Relaxed structures: amorphous Hf0.8La0.2O1.38N0.35 on GaN

The learned potential PET-MAD made the insulator by melting and quenching. DFT then relaxed each cell, the stacks only partly.

A periodic stack with two interfaces, and hydrogen caps where the channel is cut (Ga120H18Hf32La8N136O61), relaxed in r2SCAN:
375
Lattice="9.5674 5.5237 0 -9.5674 5.5237 0 0 0 47.0737" pbc="T T T"
Ga 6.364 5.528 0.029
Ga -0.017 5.529 0.057
Ga -1.661 2.767 0.219
Ga 1.58 2.755 0.393
N -4.817 4.588 0.635
N 4.754 4.589 0.609
N -6.381 7.345 0.615
N -3.193 7.352 0.639
N -0.036 7.366 0.63
N 3.144 7.374 0.625
N -1.603 10.115 0.608
N 1.575 10.136 0.61
N -0.021 1.827 0.688
N -1.583 4.618 0.719
N 1.596 4.614 0.666
N 6.318 7.349 0.726
Ga -0.017 1.82 2.649
Ga -7.973 4.604 2.555
Ga -4.788 4.598 2.568
Ga -1.597 4.618 2.631
Ga 1.597 4.629 2.642
Ga 4.782 4.598 2.568
Ga -6.349 7.345 2.604
Ga -3.18 7.364 2.568
Ga -0.009 7.377 2.579
Ga 3.184 7.376 2.571
Ga 6.354 7.358 2.632
Ga -1.594 10.12 2.56
N 0 0 3.237
N -4.784 2.762 3.237
N -1.595 2.762 3.237
N 1.595 2.762 3.237
N 4.784 2.762 3.237
N -6.378 5.524 3.237
N -3.189 5.524 3.237
N 0 5.524 3.237
N 3.189 5.524 3.237
N 6.378 5.524 3.237
N -1.595 8.286 3.237
N 1.595 8.286 3.237
Ga 0 0 5.194
Ga -4.784 2.762 5.194
Ga -1.595 2.762 5.194
Ga 1.595 2.762 5.194
Ga 4.784 2.762 5.194
Ga -6.378 5.524 5.194
Ga -3.189 5.524 5.194
Ga 0 5.524 5.194
Ga 3.189 5.524 5.194
Ga 6.378 5.524 5.194
Ga -1.595 8.286 5.194
Ga 1.595 8.286 5.194
N -3.189 1.841 5.835
N 0 1.841 5.835
N 3.189 1.841 5.835
N -7.973 4.603 5.835
N -4.784 4.603 5.835
N -1.595 4.603 5.835
N 1.595 4.603 5.835
N 4.784 4.603 5.835
N 7.973 4.603 5.835
N -3.189 7.365 5.835
N 0 7.365 5.835
N 3.189 7.365 5.835
Ga -3.189 1.841 7.792
Ga 0 1.841 7.792
Ga 3.189 1.841 7.792
Ga -7.973 4.603 7.792
Ga -4.784 4.603 7.792
Ga -1.595 4.603 7.792
Ga 1.595 4.603 7.792
Ga 4.784 4.603 7.792
Ga 7.973 4.603 7.792
Ga -3.189 7.365 7.792
Ga 0 7.365 7.792
Ga 3.189 7.365 7.792
N 0 0 8.432
N -4.784 2.762 8.432
N -1.595 2.762 8.432
N 1.595 2.762 8.432
N 4.784 2.762 8.432
N -6.378 5.524 8.432
N -3.189 5.524 8.432
N 0 5.524 8.432
N 3.189 5.524 8.432
N 6.378 5.524 8.432
N -1.595 8.286 8.432
N 1.595 8.286 8.432
Ga 0 0 10.389
Ga -4.784 2.762 10.389
Ga -1.595 2.762 10.389
Ga 1.595 2.762 10.389
Ga 4.784 2.762 10.389
Ga -6.378 5.524 10.389
Ga -3.189 5.524 10.389
Ga 0 5.524 10.389
Ga 3.189 5.524 10.389
Ga 6.378 5.524 10.389
Ga -1.595 8.286 10.389
Ga 1.595 8.286 10.389
N -3.189 1.841 11.029
N 0 1.841 11.029
N 3.189 1.841 11.029
N -7.973 4.603 11.029
N -4.784 4.603 11.029
N -1.595 4.603 11.029
N 1.595 4.603 11.029
N 4.784 4.603 11.029
N 7.973 4.603 11.029
N -3.189 7.365 11.029
N 0 7.365 11.029
N 3.189 7.365 11.029
H -3.189 1.841 12.049
H 0 1.841 12.049
H 3.189 1.841 12.049
H -7.973 4.603 12.049
H -1.595 4.603 12.049
H 4.784 4.603 12.049
H -3.189 7.365 12.049
H 0 7.365 12.049
H 3.189 7.365 12.049
H -3.189 1.841 16.009
H 0 1.841 16.009
H 3.189 1.841 16.009
H -7.973 4.603 16.009
H -1.595 4.603 16.009
H 4.784 4.603 16.009
H -3.189 7.365 16.009
H 0 7.365 16.009
H 3.189 7.365 16.009
N -3.189 1.841 17.029
N 0 1.841 17.029
N 3.189 1.841 17.029
N -7.973 4.603 17.029
N -4.784 4.603 17.029
N -1.595 4.603 17.029
N 1.595 4.603 17.029
N 4.784 4.603 17.029
N 7.973 4.603 17.029
N -3.189 7.365 17.029
N 0 7.365 17.029
N 3.189 7.365 17.029
Ga 0 0 17.669
Ga -4.784 2.762 17.669
Ga -1.595 2.762 17.669
Ga 1.595 2.762 17.669
Ga 4.784 2.762 17.669
Ga -6.378 5.524 17.669
Ga -3.189 5.524 17.669
Ga 0 5.524 17.669
Ga 3.189 5.524 17.669
Ga 6.378 5.524 17.669
Ga -1.595 8.286 17.669
Ga 1.595 8.286 17.669
N 0 0 19.626
N -4.784 2.762 19.626
N -1.595 2.762 19.626
N 1.595 2.762 19.626
N 4.784 2.762 19.626
N -6.378 5.524 19.626
N -3.189 5.524 19.626
N 0 5.524 19.626
N 3.189 5.524 19.626
N 6.378 5.524 19.626
N -1.595 8.286 19.626
N 1.595 8.286 19.626
Ga -3.189 1.841 20.266
Ga 0 1.841 20.266
Ga 3.189 1.841 20.266
Ga -7.973 4.603 20.266
Ga -4.784 4.603 20.266
Ga -1.595 4.603 20.266
Ga 1.595 4.603 20.266
Ga 4.784 4.603 20.266
Ga 7.973 4.603 20.266
Ga -3.189 7.365 20.266
Ga 0 7.365 20.266
Ga 3.189 7.365 20.266
N -3.189 1.841 22.223
N 0 1.841 22.223
N 3.189 1.841 22.223
N -7.973 4.603 22.223
N -4.784 4.603 22.223
N -1.595 4.603 22.223
N 1.595 4.603 22.223
N 4.784 4.603 22.223
N 7.973 4.603 22.223
N -3.189 7.365 22.223
N 0 7.365 22.223
N 3.189 7.365 22.223
Ga 0 0 22.863
Ga -4.784 2.762 22.863
Ga -1.595 2.762 22.863
Ga 1.595 2.762 22.863
Ga 4.784 2.762 22.863
Ga -6.378 5.524 22.863
Ga -3.189 5.524 22.863
Ga 0 5.524 22.863
Ga 3.189 5.524 22.863
Ga 6.378 5.524 22.863
Ga -1.595 8.286 22.863
Ga 1.595 8.286 22.863
N 0 0 24.82
N -4.784 2.762 24.82
N -1.595 2.762 24.82
N 1.595 2.762 24.82
N 4.784 2.762 24.82
N -6.378 5.524 24.82
N -3.189 5.524 24.82
N 0 5.524 24.82
N 3.189 5.524 24.82
N 6.378 5.524 24.82
N -1.595 8.286 24.82
N 1.595 8.286 24.82
Ga -3.186 1.858 25.425
Ga 1.613 4.596 25.439
Ga 4.769 4.595 25.447
Ga 0.009 7.387 25.45
Ga 0.005 1.834 25.505
Ga 3.183 1.841 25.475
Ga -7.971 4.603 25.487
Ga -4.775 4.612 25.45
Ga -1.612 4.595 25.451
Ga -3.186 7.368 25.495
Ga 3.181 7.36 25.465
Ga -1.564 10.122 25.481
N -3.172 1.855 27.375
N 3.155 1.855 27.402
N -7.95 4.593 27.422
N -4.724 4.612 27.361
N -1.578 4.592 27.421
N 1.63 4.623 27.398
N 4.786 4.618 27.411
N 3.189 7.342 27.39
N -3.165 7.393 27.418
N 0.05 7.386 27.404
N 0.012 1.833 27.455
N -1.535 10.154 27.481
Ga 0.014 5.537 27.748
Ga 6.399 5.53 27.749
Ga -4.796 2.781 27.959
Ga -6.324 5.526 28.004
Ga -1.584 2.746 28.094
Ga 1.58 2.789 28.094
Ga 3.208 5.536 28.117
Ga -3.175 5.562 28.114
Ga -4.793 8.263 28.09
Ga 1.651 8.302 28.103
Ga -9.474 5.529 28.21
Ga -1.563 8.279 28.181
O 4.721 8.061 29.742
O -6.099 5.323 29.771
O -1.696 2.62 29.907
N 4.593 2.826 29.903
O 1.35 3.23 29.892
O -3.044 5.553 29.909
O 3.149 5.467 29.993
O -9.068 5.662 30.024
N -1.263 8.215 29.973
O 1.875 8.263 29.957
Hf 3.157 3.456 30.983
Hf 3.496 7.185 31.09
La -3.473 3.719 31.238
Hf -7.317 5.14 31.209
La -0.072 2.069 31.341
La -3.156 7.631 31.258
Hf 0.223 7.989 31.285
O 2.296 1.534 31.816
O 5.159 6.903 32.145
O 1.921 7.063 32.341
N -6.004 3.891 32.364
O 4.222 4.204 32.462
O 0.61 9.555 32.495
N -0.963 7.078 32.642
O 7.198 4.251 32.699
O -3.602 5.651 32.725
O -1.507 3.59 32.898
Hf 5.68 5.316 33.318
Hf -1.807 5.628 33.746
Hf 2.151 8.485 33.841
Hf -5.13 5.079 33.963
Hf -1.175 8.794 34.085
O 6.909 6.59 34.611
O -5.484 6.949 34.618
Hf -1.339 2.693 34.844
O -7.061 4.838 34.751
O -2.503 7.433 34.754
O 0.522 8.013 34.926
O 5.495 4.277 35.029
O 3.338 7.537 35.057
N -3.971 4.182 35.345
N 0.571 2.238 35.379
N -1.012 4.831 35.417
Hf -7.318 6.674 35.72
O -1.099 9.959 35.758
Hf -4.194 7.926 35.97
Hf 6.745 5.425 36.476
Hf 4.454 8.248 36.526
O -1.741 2.71 36.803
La 0.338 6.615 36.835
O 3.471 2.213 36.995
Hf -2.594 4.691 36.962
O 1.686 4.765 37.019
O 5.114 6.482 37.073
O -3.187 6.626 37.234
Hf 0.247 3.379 37.288
O -7.981 5.616 37.277
N 5.853 3.766 37.495
Hf -0.113 10.119 37.801
O -0.845 4.923 38.04
O 7.981 5.735 38.008
O -3.912 3.696 38.142
La 3.754 4.678 38.055
O -0.864 8.262 38.078
O 3.216 8.417 38.051
O 1.123 2.596 38.919
Hf -2.799 8.003 38.855
La -6.813 6.263 39.328
Hf -4.996 3.001 39.659
O -4.44 6.862 39.718
O 0.674 10.102 39.696
O 2.954 4.284 40.238
O 4.669 6.59 40.191
O -1.818 6.74 40.238
O 6.593 3.841 40.332
N 1.466 7.009 40.421
O -2.007 1.306 40.548
O -6.358 4.094 40.707
O -0.565 4.176 40.698
Hf 1.305 3.334 40.789
N -3.72 3.963 41.084
Hf 1.384 8.957 41.106
Hf -3.473 5.939 41.227
Hf 3.055 6.008 41.321
Hf -0.28 6.144 41.312
N 2.026 1.653 41.449
Hf 6.495 5.404 41.425
Hf -1.983 2.944 41.518
O 1.384 5.112 42.465
O 4.731 5.089 42.501
O 0.198 7.743 42.707
N -1.854 5.778 42.794
O -4.603 6.389 42.828
O 7.917 4.925 42.9
O 6.299 7.219 42.944
O 1.434 10.068 42.91
N 3.145 7.326 42.99
N -0.658 2.73 43.166
La -5.511 4.113 43.525
La 1.828 1.346 43.61
Hf 1.545 6.591 44.029
Hf -0.228 9.412 44.004
Hf 4.711 6.344 44.086
Hf -1.645 1.219 44.216
Hf -3.255 7.035 44.231
Hf -1.323 4.467 44.299
N -0.096 0.124 45.103
O -6.432 5.488 45.147
O -1.664 8.257 45.096
N -3.03 5.352 45.224
O 3.055 5.668 45.208
O -4.65 8.067 45.215
O 4.673 8.139 45.215
O 1.213 8.238 45.212
O 0.183 5.377 45.26
O 6.296 5.769 45.283
O -1.797 2.789 45.496
Ga -6.388 5.49 46.957
Ga 9.56 5.524 46.972
Ga -4.772 8.269 47
Ga -1.631 8.274 46.991
Ga 1.55 8.302 47.049
Ga 4.771 8.28 47.035
Ga -3.209 5.481 47.065
Ga 3.179 5.539 47.066

A periodic stack with two interfaces, and hydrogen caps where the channel is cut (Ga120H18Hf32La8N136O61), relaxed in r2SCAN:
375
Lattice="9.5674 5.5237 0 -9.5674 5.5237 0 0 0 45.0944" pbc="T T T"
Ga -3.25 5.513 0.026
Ga -1.645 8.292 0.028
Ga 4.734 2.77 0.066
Ga 3.163 5.494 0.102
Ga 4.721 8.282 0.075
Ga -6.393 5.549 0.18
N -0.004 1.845 0.62
N -3.211 1.859 0.597
N -1.625 4.596 0.578
N 1.521 4.617 0.614
N 7.964 4.615 0.6
N -0.05 7.345 0.605
N 1.568 10.092 0.641
N 3.142 1.884 0.708
N -4.812 4.59 0.715
N 4.772 4.608 0.677
N 3.135 7.339 0.682
N -3.227 7.37 0.658
Ga -3.184 1.844 2.563
Ga 0 1.844 2.569
Ga 3.18 1.857 2.628
Ga -4.781 4.6 2.633
Ga -1.593 4.599 2.552
Ga 1.576 4.603 2.578
Ga 4.79 4.606 2.607
Ga 7.972 4.608 2.567
Ga -3.193 7.366 2.601
Ga -0.006 7.356 2.571
Ga 3.18 7.364 2.614
Ga 1.582 10.117 2.596
N 0 0 3.237
N -4.784 2.762 3.237
N -1.595 2.762 3.237
N 1.595 2.762 3.237
N 4.784 2.762 3.237
N -6.378 5.524 3.237
N -3.189 5.524 3.237
N 0 5.524 3.237
N 3.189 5.524 3.237
N 6.378 5.524 3.237
N -1.595 8.286 3.237
N 1.595 8.286 3.237
Ga 0 0 5.194
Ga -4.784 2.762 5.194
Ga -1.595 2.762 5.194
Ga 1.595 2.762 5.194
Ga 4.784 2.762 5.194
Ga -6.378 5.524 5.194
Ga -3.189 5.524 5.194
Ga 0 5.524 5.194
Ga 3.189 5.524 5.194
Ga 6.378 5.524 5.194
Ga -1.595 8.286 5.194
Ga 1.595 8.286 5.194
N -3.189 1.841 5.835
N 0 1.841 5.835
N 3.189 1.841 5.835
N -7.973 4.603 5.835
N -4.784 4.603 5.835
N -1.595 4.603 5.835
N 1.595 4.603 5.835
N 4.784 4.603 5.835
N 7.973 4.603 5.835
N -3.189 7.365 5.835
N 0 7.365 5.835
N 3.189 7.365 5.835
Ga -3.189 1.841 7.792
Ga 0 1.841 7.792
Ga 3.189 1.841 7.792
Ga -7.973 4.603 7.792
Ga -4.784 4.603 7.792
Ga -1.595 4.603 7.792
Ga 1.595 4.603 7.792
Ga 4.784 4.603 7.792
Ga 7.973 4.603 7.792
Ga -3.189 7.365 7.792
Ga 0 7.365 7.792
Ga 3.189 7.365 7.792
N 0 0 8.432
N -4.784 2.762 8.432
N -1.595 2.762 8.432
N 1.595 2.762 8.432
N 4.784 2.762 8.432
N -6.378 5.524 8.432
N -3.189 5.524 8.432
N 0 5.524 8.432
N 3.189 5.524 8.432
N 6.378 5.524 8.432
N -1.595 8.286 8.432
N 1.595 8.286 8.432
Ga 0 0 10.389
Ga -4.784 2.762 10.389
Ga -1.595 2.762 10.389
Ga 1.595 2.762 10.389
Ga 4.784 2.762 10.389
Ga -6.378 5.524 10.389
Ga -3.189 5.524 10.389
Ga 0 5.524 10.389
Ga 3.189 5.524 10.389
Ga 6.378 5.524 10.389
Ga -1.595 8.286 10.389
Ga 1.595 8.286 10.389
N -3.189 1.841 11.029
N 0 1.841 11.029
N 3.189 1.841 11.029
N -7.973 4.603 11.029
N -4.784 4.603 11.029
N -1.595 4.603 11.029
N 1.595 4.603 11.029
N 4.784 4.603 11.029
N 7.973 4.603 11.029
N -3.189 7.365 11.029
N 0 7.365 11.029
N 3.189 7.365 11.029
H -3.189 1.841 12.049
H 0 1.841 12.049
H 3.189 1.841 12.049
H -7.973 4.603 12.049
H -1.595 4.603 12.049
H 4.784 4.603 12.049
H -3.189 7.365 12.049
H 0 7.365 12.049
H 3.189 7.365 12.049
H -3.189 1.841 16.009
H 0 1.841 16.009
H 3.189 1.841 16.009
H -7.973 4.603 16.009
H -1.595 4.603 16.009
H 4.784 4.603 16.009
H -3.189 7.365 16.009
H 0 7.365 16.009
H 3.189 7.365 16.009
N -3.189 1.841 17.029
N 0 1.841 17.029
N 3.189 1.841 17.029
N -7.973 4.603 17.029
N -4.784 4.603 17.029
N -1.595 4.603 17.029
N 1.595 4.603 17.029
N 4.784 4.603 17.029
N 7.973 4.603 17.029
N -3.189 7.365 17.029
N 0 7.365 17.029
N 3.189 7.365 17.029
Ga 0 0 17.669
Ga -4.784 2.762 17.669
Ga -1.595 2.762 17.669
Ga 1.595 2.762 17.669
Ga 4.784 2.762 17.669
Ga -6.378 5.524 17.669
Ga -3.189 5.524 17.669
Ga 0 5.524 17.669
Ga 3.189 5.524 17.669
Ga 6.378 5.524 17.669
Ga -1.595 8.286 17.669
Ga 1.595 8.286 17.669
N 0 0 19.626
N -4.784 2.762 19.626
N -1.595 2.762 19.626
N 1.595 2.762 19.626
N 4.784 2.762 19.626
N -6.378 5.524 19.626
N -3.189 5.524 19.626
N 0 5.524 19.626
N 3.189 5.524 19.626
N 6.378 5.524 19.626
N -1.595 8.286 19.626
N 1.595 8.286 19.626
Ga -3.189 1.841 20.266
Ga 0 1.841 20.266
Ga 3.189 1.841 20.266
Ga -7.973 4.603 20.266
Ga -4.784 4.603 20.266
Ga -1.595 4.603 20.266
Ga 1.595 4.603 20.266
Ga 4.784 4.603 20.266
Ga 7.973 4.603 20.266
Ga -3.189 7.365 20.266
Ga 0 7.365 20.266
Ga 3.189 7.365 20.266
N -3.189 1.841 22.223
N 0 1.841 22.223
N 3.189 1.841 22.223
N -7.973 4.603 22.223
N -4.784 4.603 22.223
N -1.595 4.603 22.223
N 1.595 4.603 22.223
N 4.784 4.603 22.223
N 7.973 4.603 22.223
N -3.189 7.365 22.223
N 0 7.365 22.223
N 3.189 7.365 22.223
Ga 0 0 22.863
Ga -4.784 2.762 22.863
Ga -1.595 2.762 22.863
Ga 1.595 2.762 22.863
Ga 4.784 2.762 22.863
Ga -6.378 5.524 22.863
Ga -3.189 5.524 22.863
Ga 0 5.524 22.863
Ga 3.189 5.524 22.863
Ga 6.378 5.524 22.863
Ga -1.595 8.286 22.863
Ga 1.595 8.286 22.863
N 0 0 24.82
N -4.784 2.762 24.82
N -1.595 2.762 24.82
N 1.595 2.762 24.82
N 4.784 2.762 24.82
N -6.378 5.524 24.82
N -3.189 5.524 24.82
N 0 5.524 24.82
N 3.189 5.524 24.82
N 6.378 5.524 24.82
N -1.595 8.286 24.82
N 1.595 8.286 24.82
Ga 0.007 1.874 25.407
Ga -1.596 4.609 25.445
Ga 7.943 4.587 25.418
Ga 1.617 10.099 25.43
Ga -3.198 1.849 25.467
Ga -4.771 4.598 25.511
Ga 1.616 4.613 25.469
Ga 4.774 4.606 25.496
Ga -6.362 7.368 25.461
Ga -3.181 7.374 25.489
Ga -0.004 7.365 25.504
Ga 3.205 7.352 25.518
N -3.184 1.877 27.395
N 0.066 1.87 27.373
N -1.572 4.597 27.358
N 1.681 4.605 27.402
N 4.808 4.62 27.442
N 7.962 4.629 27.37
N -6.311 7.361 27.395
N -3.12 7.416 27.422
N 1.585 10.053 27.42
N -4.758 4.618 27.486
N 0.01 7.338 27.471
N 3.248 7.336 27.484
Ga 0.003 0.015 27.613
Ga -1.587 2.776 28.006
Ga 1.69 2.767 28.012
Ga 0.046 5.449 27.991
Ga -6.395 5.53 28.044
Ga 6.386 5.587 28.032
Ga -3.111 5.568 28.064
Ga 1.634 8.17 28.134
Ga -4.718 8.293 28.077
Ga -4.74 2.771 28.188
Ga 3.24 5.502 28.229
Ga -1.548 8.344 28.2
O -1.413 2.622 29.778
O 0.113 5.099 29.79
O -6.778 5.526 29.815
O 1.83 2.84 29.854
O 4.901 2.929 29.922
O 6.453 5.687 29.87
O -2.927 5.751 29.863
O -4.721 2.738 30.039
O 1.743 8.014 29.991
O 3.312 5.42 30.123
N -1.362 8.726 30.064
La 0.91 10.092 30.839
Hf 6.54 4.055 30.912
Hf 0.109 3.365 30.968
La -1.047 6.526 31.066
Hf 3.231 3.573 31.166
La -4.851 5.354 31.155
Hf 3.374 7.451 31.292
O -0.038 1.465 31.738
La -2.588 1.816 31.716
O -1.509 4.143 32.096
N -6.207 3.775 32.162
O -6.135 7.184 32.307
O 4.997 3.676 32.371
N 1.576 3.96 32.372
O 4.839 6.585 32.507
N 7.2 4.95 32.63
O 2.138 7.044 33.003
O 0.823 9.864 33.034
O -3.571 6.119 33.162
O -0.426 6.271 33.269
La 1.433 1.303 33.515
Hf -1.991 4.939 33.946
Hf 5.41 5.214 33.864
Hf 1.372 5.384 33.851
Hf -4.846 7.743 33.872
Hf 2.534 9.021 33.967
La -1.073 9.252 34.306
N -2.521 2.845 34.478
N 3.701 4.177 34.527
O -3.193 8.347 34.762
O -0.263 4.272 34.932
O -0.248 0.364 35.107
O -6.964 5.341 35.075
N 3.846 7.969 35.319
O 0.976 8.641 35.522
O 1.305 2.466 35.571
O 6.604 5.356 35.563
O -1.638 6.322 35.567
Hf -0.792 2.338 35.712
O -5.357 7.438 35.875
Hf -3.866 3.016 35.979
O -4.067 5.02 36.031
N 1.713 5.57 36.071
Hf 2.729 3.702 36.242
Hf -3.219 7.107 36.546
Hf 2.368 7.603 36.636
Hf -8.734 5.275 36.775
Hf -0.29 5.297 36.88
O -1.784 3.705 36.97
Hf -5.807 5.637 36.966
N -7.003 4.072 37.498
Hf 7.137 5.346 37.456
O 6.068 7.199 37.496
N -0.757 1.252 37.562
O -7.506 6.621 37.824
N -2.748 8.712 37.771
O -0.366 9.709 37.939
O -1.844 6.2 38.055
O 0.591 6.927 38.219
N -4.49 6.63 38.323
N 3.171 3.815 38.395
N 0.456 3.977 38.392
O 3.243 6.962 38.458
Hf -1.566 2.8 38.809
O 5.658 5.166 38.869
Hf -1.114 7.983 38.906
Hf 5.036 3.183 39.004
O -3.638 3.616 39.019
Hf 1.667 2.471 39.238
Hf 1.95 5.49 39.252
Hf 5.112 7.118 39.403
Hf -3.122 5.491 39.52
La 1.932 9.086 39.642
O -2.519 1.468 40.092
O -1.472 4.166 40.441
O -0.342 9.039 40.637
N -1.9 6.968 40.675
O 0.279 1.862 40.806
O 2.977 2.189 40.843
O 3.807 5.662 40.803
O 1.577 4.277 40.872
O 1.471 6.928 40.851
O 4.098 8.305 40.865
O 5.36 3.329 40.979
O -4.352 5.899 41.019
N -7.014 5.005 41.153
La 7.879 5.594 41.732
Hf -0.221 3.735 41.913
Hf 3.496 3.86 41.927
Hf -0.248 7.424 41.956
Hf -5.335 4.575 42.151
Hf -7.823 6.482 42.17
Hf 3.09 7.076 42.208
Hf -3.411 7.317 42.18
O -0.182 5.511 43.038
O -1.338 2.715 43.177
O 1.711 2.903 43.173
O 6.353 5.53 43.229
O -9.368 5.624 43.216
O 1.437 7.927 43.232
O -1.732 8.117 43.233
O 4.683 2.812 43.315
O 3.186 5.414 43.337
O -3.588 5.605 43.323
O 4.251 8.384 43.379
O -6.372 5.769 43.468
Ga -1.604 2.742 44.995
Ga -0.059 5.524 44.971
Ga 6.336 5.53 45.026
Ga 0.007 0.007 45.063
Ga 1.578 2.785 45.061
Ga 1.559 8.256 45.079
